Relaxed structures from a DFT study of SiF2N(CH3)2 adsorbed on Ni-terminated δ-Ni2Si(100) (axes b < a < c)

They can include metastable forms and reference structures, such as a clean host or a free molecule. Learned potentials proposed many of the starting structures, and made any amorphous part.

A slab (C2F2H6NNi48Si25), relaxed in rev-vdW-DF2 with the first 32 atoms held:
84
Lattice="10.2355 0 0 -0.551 10.2207 0 0 0 25" pbc="T T F"
Ni 0.311 1.679 6
Ni 7.85 4.234 6
Ni 5.154 6.789 6
Ni 2.457 9.344 6
Ni 4.737 0.949 6.646
Ni 2.041 3.504 6.646
Ni 9.58 6.059 6.646
Ni 6.883 8.614 6.646
Si 9.008 0.055 6.872
Si 6.311 2.61 6.872
Si 3.615 5.165 6.872
Si 0.918 7.72 6.872
Si 2.542 1.332 7.232
Si -0.155 3.887 7.232
Si 7.384 6.443 7.232
Si 4.687 8.998 7.232
Ni 8.507 2.226 7.459
Ni 5.81 4.782 7.459
Ni 3.114 7.337 7.459
Ni 0.417 9.892 7.459
Ni 6.777 0.401 8.104
Ni 4.081 2.956 8.104
Ni 1.384 5.511 8.104
Ni 8.923 8.067 8.104
Ni 0.762 2.154 8.508
Ni 8.3 4.709 8.508
Ni 5.604 7.264 8.508
Ni 2.907 9.819 8.508
Ni 9.268 0.329 9.154
Ni 6.571 2.884 9.154
Ni 3.874 5.439 9.154
Ni 1.178 7.994 9.154
Si 9.844 6.326 9.322
Si 7.135 8.892 9.321
Si 4.987 1.228 9.361
Si 2.306 3.768 9.361
Si 8.732 2.477 9.786
Si 6.04 5.024 9.79
Si 3.351 7.575 9.786
Si 0.651 10.139 9.762
Ni 0.084 4.13 9.932
Ni 7.631 6.704 9.909
Ni 4.917 9.249 9.932
Ni 2.771 1.574 9.962
Ni 7.17 0.865 10.525
Ni 4.503 3.402 10.543
Ni 1.825 5.929 10.525
Ni 9.368 8.536 10.6
Ni 0.331 1.671 11.041
Ni 7.893 4.302 11.045
Ni 5.219 6.835 11.045
Ni 2.447 9.364 11.041
Ni 9.559 6.059 11.549
Ni 6.884 8.594 11.549
Ni 4.694 0.904 11.595
Ni 1.998 3.458 11.595
Si 8.946 0.015 12.126
Si 0.881 7.657 12.128
Ni 8.456 2.225 12.205
Ni 5.788 4.758 12.23
Si 7.383 6.442 12.243
Ni 3.114 7.287 12.205
Si 2.504 1.293 12.315
Si 6.217 2.534 12.289
Si -0.181 3.878 12.263
Si 3.544 5.067 12.289
Si 4.679 8.971 12.263
Ni 0.384 9.857 12.394
Ni 6.758 0.358 12.871
Ni 4.032 2.906 12.906
Ni 1.342 5.49 12.871
Ni 8.898 8.042 12.999
Si 0.074 9.536 14.562
N 9.094 8.253 14.996
H 0.307 6.707 15.181
H 7.47 9.615 15.175
F 0.095 0.617 15.359
F 1.401 9.081 15.364
H 8.866 6.223 15.558
H 7.079 7.915 15.555
C 9.606 7.032 15.655
C 7.845 8.699 15.652
H 9.801 7.224 16.725
H 8.024 8.907 16.721

A slab (C2F2H6NNi48Si25), relaxed in rev-vdW-DF2 with the first 32 atoms held:
84
Lattice="10.2355 0 0 -0.551 10.2207 0 0 0 25" pbc="T T F"
Ni 0.311 1.679 6
Ni 7.85 4.234 6
Ni 5.154 6.789 6
Ni 2.457 9.344 6
Ni 4.737 0.949 6.646
Ni 2.041 3.504 6.646
Ni 9.58 6.059 6.646
Ni 6.883 8.614 6.646
Si 9.008 0.055 6.872
Si 6.311 2.61 6.872
Si 3.615 5.165 6.872
Si 0.918 7.72 6.872
Si 2.542 1.332 7.232
Si -0.155 3.887 7.232
Si 7.384 6.443 7.232
Si 4.687 8.998 7.232
Ni 8.507 2.226 7.459
Ni 5.81 4.782 7.459
Ni 3.114 7.337 7.459
Ni 0.417 9.892 7.459
Ni 6.777 0.401 8.104
Ni 4.081 2.956 8.104
Ni 1.384 5.511 8.104
Ni 8.923 8.067 8.104
Ni 0.762 2.154 8.508
Ni 8.3 4.709 8.508
Ni 5.604 7.264 8.508
Ni 2.907 9.819 8.508
Ni 9.268 0.329 9.154
Ni 6.571 2.884 9.154
Ni 3.874 5.439 9.154
Ni 1.178 7.994 9.154
Si 5.003 1.217 9.344
Si 2.295 3.773 9.287
Si 7.143 8.888 9.348
Si 9.835 6.337 9.351
Si 8.73 2.462 9.79
Si 6.035 5.016 9.784
Si 3.336 7.575 9.792
Si 0.639 10.125 9.796
Ni 2.777 1.571 9.903
Ni 0.075 4.133 9.919
Ni 7.616 6.688 9.931
Ni 4.923 9.244 9.93
Ni 7.195 0.842 10.542
Ni 1.779 5.957 10.533
Ni 9.335 8.506 10.54
Ni 4.497 3.365 10.571
Ni 7.897 4.284 11.035
Ni 5.187 6.835 11.043
Ni 2.505 9.383 11.038
Ni 0.332 1.705 11.07
Ni 2.025 3.465 11.483
Ni 4.701 0.937 11.579
Ni 9.577 6.033 11.584
Ni 6.863 8.594 11.578
Si 3.561 5.114 12.094
Si 2.52 1.312 12.218
Ni 8.455 2.209 12.229
Si -0.175 3.862 12.24
Ni 5.799 4.754 12.192
Ni 3.075 7.313 12.236
Ni 0.402 9.835 12.222
Si 6.209 2.529 12.291
Si 7.375 6.429 12.258
Si 0.845 7.608 12.34
Si 4.666 8.982 12.261
Si 8.399 10.214 12.278
Ni 6.737 0.358 12.897
Ni 1.405 5.369 12.921
Ni 8.881 8.032 12.907
Ni 4 2.967 12.983
Si 1.87 4.165 14.731
N 3.553 3.429 14.896
H 4.446 5.37 14.896
F 0.956 2.844 14.988
H 5.543 4.035 15.348
H 2.908 1.452 15.374
C 4.518 4.422 15.448
H 4.63 1.799 15.714
C 3.608 2.208 15.746
F 1.709 4.971 16.13
H 4.3 4.614 16.511
H 3.355 2.452 16.792

A slab (C2F2H6NNi48Si25), relaxed in rev-vdW-DF2 with the first 32 atoms held:
84
Lattice="10.2355 0 0 -0.551 10.2207 0 0 0 25" pbc="T T F"
Ni 0.311 1.679 6
Ni 7.85 4.234 6
Ni 5.154 6.789 6
Ni 2.457 9.344 6
Ni 4.737 0.949 6.646
Ni 2.041 3.504 6.646
Ni 9.58 6.059 6.646
Ni 6.883 8.614 6.646
Si 9.008 0.055 6.872
Si 6.311 2.61 6.872
Si 3.615 5.165 6.872
Si 0.918 7.72 6.872
Si 2.542 1.332 7.232
Si -0.155 3.887 7.232
Si 7.384 6.443 7.232
Si 4.687 8.998 7.232
Ni 8.507 2.226 7.459
Ni 5.81 4.782 7.459
Ni 3.114 7.337 7.459
Ni 0.417 9.892 7.459
Ni 6.777 0.401 8.104
Ni 4.081 2.956 8.104
Ni 1.384 5.511 8.104
Ni 8.923 8.067 8.104
Ni 0.762 2.154 8.508
Ni 8.3 4.709 8.508
Ni 5.604 7.264 8.508
Ni 2.907 9.819 8.508
Ni 9.268 0.329 9.154
Ni 6.571 2.884 9.154
Ni 3.874 5.439 9.154
Ni 1.178 7.994 9.154
Si 4.991 1.218 9.287
Si 9.839 6.333 9.348
Si 7.148 8.883 9.344
Si 2.296 3.782 9.351
Si 8.731 2.46 9.785
Si 6.033 5.02 9.793
Si 3.336 7.57 9.796
Si 0.639 10.127 9.79
Ni 2.772 1.578 9.919
Ni 0.077 4.132 9.931
Ni 7.619 6.688 9.93
Ni 4.922 9.237 9.901
Ni 4.476 3.401 10.533
Ni 1.795 5.95 10.54
Ni 9.34 8.507 10.542
Ni 7.194 0.81 10.573
Ni 0.357 1.729 11.035
Ni 7.883 4.278 11.044
Ni 5.201 6.826 11.039
Ni 2.477 9.37 11.07
Ni 4.721 0.909 11.482
Ni 2.038 3.476 11.585
Ni 9.56 6.039 11.578
Ni 6.846 8.601 11.578
Si 6.258 2.557 12.1
Si 2.521 1.306 12.24
Ni 8.495 2.197 12.195
Ni 5.771 4.757 12.237
Ni 3.098 7.279 12.222
Si 4.665 8.976 12.214
Ni 0.364 9.875 12.229
Si -0.164 3.873 12.258
Si 3.542 5.052 12.34
Si 7.362 6.425 12.261
Si 0.859 7.659 12.278
Si 8.353 10.193 12.293
Ni 4.102 2.813 12.921
Ni 1.342 5.476 12.907
Ni 8.882 8.023 12.897
Ni 6.693 0.408 12.984
Si 4.561 1.606 14.731
N 6.237 0.851 14.898
H 7.144 2.786 14.929
F 3.633 0.297 14.993
H 8.229 1.438 15.37
H 5.02 9.097 15.35
C 7.206 1.831 15.468
H 6.741 9.425 15.71
C 5.723 9.843 15.736
F 4.41 2.42 16.128
H 6.984 2.01 16.533
H 5.462 10.078 16.782

A slab (C2F2H6NNi48Si25), relaxed in rev-vdW-DF2 with the first 32 atoms held:
84
Lattice="10.2355 0 0 -0.551 10.2207 0 0 0 25" pbc="T T F"
Ni 0.311 1.679 6
Ni 7.85 4.234 6
Ni 5.154 6.789 6
Ni 2.457 9.344 6
Ni 4.737 0.949 6.646
Ni 2.041 3.504 6.646
Ni 9.58 6.059 6.646
Ni 6.883 8.614 6.646
Si 9.008 0.055 6.872
Si 6.311 2.61 6.872
Si 3.615 5.165 6.872
Si 0.918 7.72 6.872
Si 2.542 1.332 7.232
Si -0.155 3.887 7.232
Si 7.384 6.443 7.232
Si 4.687 8.998 7.232
Ni 8.507 2.226 7.459
Ni 5.81 4.782 7.459
Ni 3.114 7.337 7.459
Ni 0.417 9.892 7.459
Ni 6.777 0.401 8.104
Ni 4.081 2.956 8.104
Ni 1.384 5.511 8.104
Ni 8.923 8.067 8.104
Ni 0.762 2.154 8.508
Ni 8.3 4.709 8.508
Ni 5.604 7.264 8.508
Ni 2.907 9.819 8.508
Ni 9.268 0.329 9.154
Ni 6.571 2.884 9.154
Ni 3.874 5.439 9.154
Ni 1.178 7.994 9.154
Si 4.998 1.222 9.349
Si 2.309 3.773 9.346
Si 9.829 6.331 9.284
Si 7.138 8.89 9.359
Si 8.729 2.459 9.794
Si 6.03 5.02 9.793
Si 3.339 7.568 9.79
Si 0.641 10.133 9.792
Ni 2.779 1.579 9.928
Ni 0.082 4.131 9.887
Ni 7.607 6.685 9.935
Ni 4.92 9.243 9.935
Ni 7.189 0.839 10.54
Ni 4.498 3.397 10.543
Ni 9.322 8.512 10.521
Ni 1.806 5.916 10.579
Ni 0.359 1.72 11.036
Ni 5.199 6.846 11.04
Ni 2.491 9.388 11.043
Ni 7.866 4.256 11.067
Ni 9.551 6.023 11.479
Ni 4.718 0.929 11.579
Ni 2.009 3.494 11.583
Ni 6.889 8.578 11.596
Si 0.866 7.665 12.065
Ni 8.49 2.169 12.221
Si -0.178 3.864 12.181
Ni 5.756 4.774 12.226
Ni 3.098 7.31 12.216
Ni 0.386 9.879 12.237
Si 2.526 1.321 12.26
Si 6.253 2.555 12.277
Si 3.501 5.09 12.32
Si 7.386 6.417 12.286
Si 4.679 8.982 12.262
Si 8.383 10.168 12.337
Ni 6.734 0.368 12.905
Ni 4.044 2.918 12.901
Ni 8.977 7.971 12.919
Ni 1.267 5.525 12.991
H 9.036 4.775 14.775
Si -0.238 7.453 14.82
N 0.652 5.831 14.899
H 0.211 3.777 15.243
F 0.925 8.474 15.306
C 9.964 4.759 15.364
H 2.547 6.619 15.477
H 2.335 4.862 15.745
C 1.841 5.844 15.796
F 9.039 7.381 16.127
H 9.707 4.908 16.425
H 1.54 6.037 16.84

A slab (C2F2H6NNi48Si25), relaxed in rev-vdW-DF2 with the first 32 atoms held:
84
Lattice="10.2355 0 0 -0.551 10.2207 0 0 0 25" pbc="T T F"
Ni 0.311 1.679 6
Ni 7.85 4.234 6
Ni 5.154 6.789 6
Ni 2.457 9.344 6
Ni 4.737 0.949 6.646
Ni 2.041 3.504 6.646
Ni 9.58 6.059 6.646
Ni 6.883 8.614 6.646
Si 9.008 0.055 6.872
Si 6.311 2.61 6.872
Si 3.615 5.165 6.872
Si 0.918 7.72 6.872
Si 2.542 1.332 7.232
Si -0.155 3.887 7.232
Si 7.384 6.443 7.232
Si 4.687 8.998 7.232
Ni 8.507 2.226 7.459
Ni 5.81 4.782 7.459
Ni 3.114 7.337 7.459
Ni 0.417 9.892 7.459
Ni 6.777 0.401 8.104
Ni 4.081 2.956 8.104
Ni 1.384 5.511 8.104
Ni 8.923 8.067 8.104
Ni 0.762 2.154 8.508
Ni 8.3 4.709 8.508
Ni 5.604 7.264 8.508
Ni 2.907 9.819 8.508
Ni 9.268 0.329 9.154
Ni 6.571 2.884 9.154
Ni 3.874 5.439 9.154
Ni 1.178 7.994 9.154
Si 5.003 1.217 9.344
Si 2.295 3.773 9.287
Si 7.143 8.888 9.348
Si 9.835 6.337 9.351
Si 8.729 2.462 9.79
Si 6.035 5.015 9.784
Si 3.336 7.575 9.793
Si 0.639 10.125 9.796
Ni 2.777 1.571 9.902
Ni 0.075 4.133 9.919
Ni 7.616 6.688 9.931
Ni 4.922 9.243 9.93
Ni 7.194 0.842 10.542
Ni 1.779 5.956 10.533
Ni 9.334 8.506 10.54
Ni 4.497 3.365 10.571
Ni 7.897 4.284 11.035
Ni 5.187 6.834 11.043
Ni 2.504 9.382 11.038
Ni 0.332 1.704 11.07
Ni 2.024 3.464 11.483
Ni 4.701 0.936 11.579
Ni 9.577 6.032 11.584
Ni 6.863 8.594 11.578
Si 3.56 5.113 12.096
Si 2.519 1.311 12.217
Ni 8.454 2.209 12.229
Si -0.176 3.862 12.24
Ni 5.799 4.753 12.193
Ni 3.075 7.312 12.238
Ni 0.401 9.834 12.222
Si 6.208 2.528 12.292
Si 7.375 6.429 12.258
Si 0.845 7.608 12.341
Si 4.665 8.981 12.261
Si 8.398 10.214 12.278
Ni 6.737 0.357 12.897
Ni 1.405 5.368 12.921
Ni 8.881 8.031 12.907
Ni 3.998 2.965 12.984
Si 1.866 4.162 14.731
N 3.547 3.42 14.897
H 4.448 5.358 14.904
F 0.948 2.844 14.987
H 2.894 1.445 15.368
H 5.538 4.018 15.357
C 4.514 4.409 15.454
H 4.616 1.783 15.712
C 3.596 2.196 15.744
F 1.707 4.968 16.13
H 4.293 4.598 16.518
H 3.341 2.438 16.79
